Relaxed crystal structures

MnClF (P21/c), relaxed in r2SCAN+U:
{"group": "P2_1/n", "cell": {"a": 6.322, "b": 5.826, "c": 5.742, "beta": 102.31}, "sites": [["Mn", "4e", 0.1816, 0.216, 0.0324], ["F", "4e", 0.1106, 0.9111, 0.2056], ["Cl", "4e", 0.1121, 0.5839, 0.7765]]}

NaMnCl4 (P21/c), relaxed in r2SCAN+U:
{"group": "P2_1/c", "cell": {"a": 7.16, "b": 6.157, "c": 7.23, "beta": 114.85}, "sites": [["Mn", "2a", 0, 0, 0], ["Na", "2d", 0.5, 0, 0.5], ["Cl", "4e", 0.1387, 0.2451, 0.2657], ["Cl", "4e", 0.3123, 0.8346, 0.114]]}

NaMnCl3 (P6322), relaxed in r2SCAN+U:
{"group": "P6_322", "cell": {"a": 6.436, "c": 6.102}, "sites": [["Na", "2b", 0, 0, 0.25], ["Mn", "2c", "1/3", "2/3", 0.25], ["Cl", "6g", 0.3504, 0, 0]]}

MgMnCl4 (P21212), relaxed in r2SCAN+U:
{"group": "P2_12_12", "cell": {"a": 6.106, "b": 5.837, "c": 7.476}, "sites": [["Mn", "2a", 0, 0, 0.1264], ["Mg", "2a", 0, 0, 0.6236], ["Cl", "4c", 0.3313, 0.2758, 0.1285], ["Cl", "4c", 0.3283, 0.2735, 0.6217]]}
